Relaxed structures: Cmcm ZrSi2(021) on Pm-3m KMgF3(110)

3 cells of ZrSi2(021) on 4 of KMgF3(110), with [3-12] along [1-12]; the film is strained by +1.1% and −4.4% in the plane and +0.6% along its normal. The learned potential PET-MAD placed the film on the substrate, for up to three pairs of terminations. DFT then relaxed up to 6 Å on each side of the interface, with the rest of the substrate held and the rest of the film rigid, and the same atoms of each slab alone.

The interface (84 F, 28 K, 28 Mg, 48 Si and 24 Zr atoms), relaxed in r2SCAN+rVV10:
212
Lattice="7.9 5.5861 0 -7.9 5.5861 0 0 0 46.08" pbc="T T F"
F -1.975 4.186 6.563
F 1.975 4.186 6.563
F -1.975 9.772 6.563
F 1.975 9.772 6.563
K -3.949 5.454 7.565
K 0.001 5.454 7.565
K 3.951 5.454 7.565
K 0.001 11.04 7.565
F 0 2.564 7.747
F -3.95 8.15 7.747
F 0 8.15 7.747
F 3.95 8.15 7.747
Mg -1.974 2.843 7.857
Mg 1.976 2.843 7.857
Mg -1.974 8.429 7.857
Mg 1.976 8.429 7.857
F -5.926 6.857 9.04
F -1.976 6.857 9.04
F 1.974 6.857 9.04
F 5.924 6.857 9.04
F -1.977 4.09 9.304
F 1.973 4.09 9.304
F -1.977 9.676 9.304
F 1.973 9.676 9.304
F 0 0.011 10.585
K 0 2.759 10.614
Mg -5.924 5.579 10.572
F -3.95 5.598 10.585
Mg -1.974 5.579 10.572
F 0.001 5.598 10.585
Mg 1.976 5.579 10.572
F 3.95 5.598 10.585
Mg 5.926 5.579 10.572
K -3.95 8.346 10.614
K 0 8.346 10.614
K 3.95 8.346 10.614
F -1.975 1.397 11.99
F 1.975 1.397 11.99
F -5.925 4.19 11.99
F -1.975 4.19 11.99
F 1.975 4.19 11.99
F 5.925 4.19 11.99
F -1.975 6.983 11.99
F 1.975 6.983 11.99
K 0 0 13.386
F -3.95 2.793 13.386
Mg -1.975 2.793 13.386
F 0 2.793 13.386
Mg 1.975 2.793 13.386
F 3.95 2.793 13.386
K -3.95 5.586 13.386
K 0 5.586 13.386
K 3.95 5.586 13.386
Mg -1.975 8.379 13.386
F 0 8.379 13.386
Mg 1.975 8.379 13.386
F -1.975 1.397 14.783
F 1.975 1.397 14.783
F -5.925 4.19 14.783
F -1.975 4.19 14.783
F 1.975 4.19 14.783
F 5.925 4.19 14.783
F -1.975 6.983 14.783
F 1.975 6.983 14.783
F 0 0 16.179
K -3.95 2.793 16.179
K 0 2.793 16.179
K 3.95 2.793 16.179
Mg -5.925 5.586 16.179
F -3.95 5.586 16.179
Mg -1.975 5.586 16.179
F 0 5.586 16.179
Mg 1.975 5.586 16.179
F 3.95 5.586 16.179
Mg 5.925 5.586 16.179
K 0 8.379 16.179
F -1.975 1.397 17.576
F 1.975 1.397 17.576
F -5.925 4.19 17.576
F -1.975 4.19 17.576
F 1.975 4.19 17.576
F 5.925 4.19 17.576
F -1.975 6.983 17.576
F 1.975 6.983 17.576
K 0 0 18.972
F -3.95 2.793 18.972
Mg -1.975 2.793 18.972
F 0 2.793 18.972
Mg 1.975 2.793 18.972
F 3.95 2.793 18.972
K -3.95 5.586 18.972
K 0 5.586 18.972
K 3.95 5.586 18.972
Mg -1.975 8.379 18.972
F 0 8.379 18.972
Mg 1.975 8.379 18.972
F -1.97 1.396 20.358
F 1.985 1.403 20.402
F -5.915 4.184 20.402
F -1.983 4.181 20.413
F 1.972 4.191 20.352
F -1.983 6.993 20.413
F 1.972 6.982 20.353
F -1.97 9.777 20.357
K -3.944 2.788 21.744
K 3.955 2.799 21.744
F 0.002 5.587 21.746
Mg 1.967 5.587 21.747
F 3.949 5.587 21.729
Mg 5.926 5.587 21.75
F -0.002 0.001 21.758
K -0.003 2.798 21.778
Mg -5.937 5.587 21.808
F -3.941 5.587 21.817
Mg -1.95 5.587 21.833
K -0.003 8.376 21.779
F 1.982 4.193 23.123
F 5.909 4.2 23.143
F 1.982 6.98 23.124
F 5.909 6.972 23.146
F -1.92 4.248 23.31
F -5.951 4.253 23.271
F -5.952 6.92 23.271
F -1.919 6.925 23.311
F -3.946 2.873 24.389
F -3.946 8.3 24.389
F 0.012 2.751 24.477
Mg 1.981 2.834 24.508
K -3.945 5.588 24.518
K 3.946 5.585 24.532
Mg 1.981 8.341 24.508
F 0.012 8.425 24.477
Mg -1.968 2.739 24.557
Mg -1.968 8.437 24.558
K 7.713 5.587 24.707
K 0.151 5.589 24.878
F 1.98 4.044 25.935
F 1.977 7.137 25.938
F -2.013 1.618 26.049
F -2.015 9.569 26.042
Si -4.044 3.799 27.336
Si -4.043 7.387 27.336
Si 3.89 5.594 27.514
Si -0.512 3.797 27.848
Si -0.513 7.391 27.849
Si 7.497 5.593 27.927
Zr 2.127 3.736 28.209
Zr 2.126 7.451 28.211
Zr -2.404 1.856 28.52
Zr -5.765 5.594 28.485
Zr -2.404 9.332 28.52
Zr -2.418 5.593 28.651
Si 0.287 1.913 29.291
Si 0.289 5.594 29.288
Si 0.287 9.274 29.293
Si -4.304 3.695 29.665
Si -4.302 7.492 29.665
Si 3.553 5.594 29.753
Si -2.117 3.705 30.575
Si 5.782 5.594 30.57
Si -2.115 7.482 30.574
Si 1.108 3.728 30.984
Si -6.804 5.594 31.036
Si 1.108 7.459 30.984
Zr -4.158 5.594 31.64
Zr 3.744 3.736 31.662
Zr 3.743 7.451 31.662
Zr -0.748 5.593 31.945
Zr -0.753 1.873 31.965
Zr -0.753 9.314 31.965
Si 1.91 1.869 32.64
Si 1.91 5.593 32.64
Si 1.91 9.318 32.64
Si -2.736 3.733 32.979
Si 5.163 5.595 32.979
Si -2.736 7.457 32.979
Si -0.587 3.731 33.933
Si 7.313 5.593 33.933
Si -0.587 7.455 33.933
Si 2.667 3.732 34.269
Si -5.234 5.594 34.269
Si 2.666 7.456 34.269
Zr -2.583 1.868 34.941
Zr -2.583 5.593 34.941
Zr -2.583 9.317 34.941
Zr 0.838 1.869 35.22
Zr 0.838 5.593 35.22
Zr 0.838 9.317 35.22
Si -4.43 3.73 35.899
Si 3.47 5.592 35.899
Si -4.43 7.455 35.899
Si -1.21 3.731 36.323
Si 6.69 5.593 36.323
Si -1.21 7.455 36.323
Si 0.975 3.731 37.226
Si -6.925 5.593 37.226
Si 0.975 7.455 37.226
Si 4.309 3.729 37.606
Si -3.591 5.591 37.606
Si 4.309 7.453 37.606
Zr -0.917 1.867 38.308
Zr -0.917 5.591 38.308
Zr -0.917 9.315 38.308
Zr 2.439 1.868 38.515
Zr 2.439 5.592 38.515
Zr 2.439 9.316 38.515
Si -2.871 3.73 39.073
Si 5.029 5.592 39.073
Si -2.871 7.455 39.073
Si 0.758 3.731 39.569
Si -7.142 5.593 39.569
Si 0.758 7.455 39.569

The strained slab of Cmcm ZrSi2(021) alone (48 Si and 24 Zr atoms), relaxed in r2SCAN+rVV10:
72
Lattice="7.9 5.5861 0 -7.9 5.5861 0 0 0 25.6" pbc="T T F"
Si -4.027 3.737 6.688
Si 3.873 5.599 6.688
Si -4.026 7.461 6.688
Si -0.421 3.737 7.116
Si 7.479 5.599 7.116
Si -0.421 7.461 7.116
Zr 2.166 3.737 7.756
Zr -5.734 5.599 7.756
Zr 2.166 7.461 7.756
Zr -2.402 1.875 7.971
Zr -2.402 5.599 7.971
Zr -2.402 9.323 7.971
Si 0.283 1.875 8.624
Si 0.282 5.599 8.624
Si 0.282 9.323 8.624
Si -4.256 3.737 9.031
Si 3.644 5.599 9.031
Si -4.256 7.461 9.031
Si -2.072 3.737 9.928
Si 5.828 5.599 9.928
Si -2.072 7.461 9.928
Si 1.122 3.737 10.344
Si -6.778 5.599 10.344
Si 1.122 7.461 10.344
Zr 3.768 3.737 11.008
Zr -4.132 5.599 11.008
Zr 3.768 7.461 11.008
Zr -0.729 1.875 11.317
Zr -0.73 5.599 11.317
Zr -0.73 9.323 11.317
Si 1.931 1.874 11.988
Si 1.931 5.598 11.988
Si 1.931 9.323 11.988
Si -2.715 3.738 12.327
Si 5.185 5.6 12.327
Si -2.715 7.462 12.327
Si -0.565 3.736 13.28
Si 7.335 5.598 13.28
Si -0.565 7.46 13.28
Si 2.688 3.737 13.616
Si -5.212 5.599 13.616
Si 2.688 7.461 13.616
Zr -2.561 1.873 14.289
Zr -2.561 5.598 14.289
Zr -2.561 9.322 14.289
Zr 0.859 1.874 14.568
Zr 0.859 5.598 14.568
Zr 0.859 9.322 14.568
Si -4.408 3.736 15.247
Si 3.492 5.598 15.247
Si -4.408 7.46 15.247
Si -1.188 3.736 15.671
Si 6.712 5.598 15.671
Si -1.189 7.46 15.671
Si 0.996 3.736 16.573
Si -6.904 5.598 16.573
Si 0.996 7.46 16.573
Si 4.33 3.734 16.954
Si -3.57 5.596 16.954
Si 4.33 7.458 16.954
Zr -0.895 1.872 17.655
Zr -0.895 5.596 17.655
Zr -0.895 9.32 17.655
Zr 2.461 1.873 17.862
Zr 2.461 5.597 17.862
Zr 2.461 9.321 17.862
Si -2.85 3.736 18.42
Si 5.05 5.598 18.42
Si -2.85 7.46 18.42
Si 0.78 3.736 18.917
Si -7.12 5.598 18.917
Si 0.78 7.46 18.917
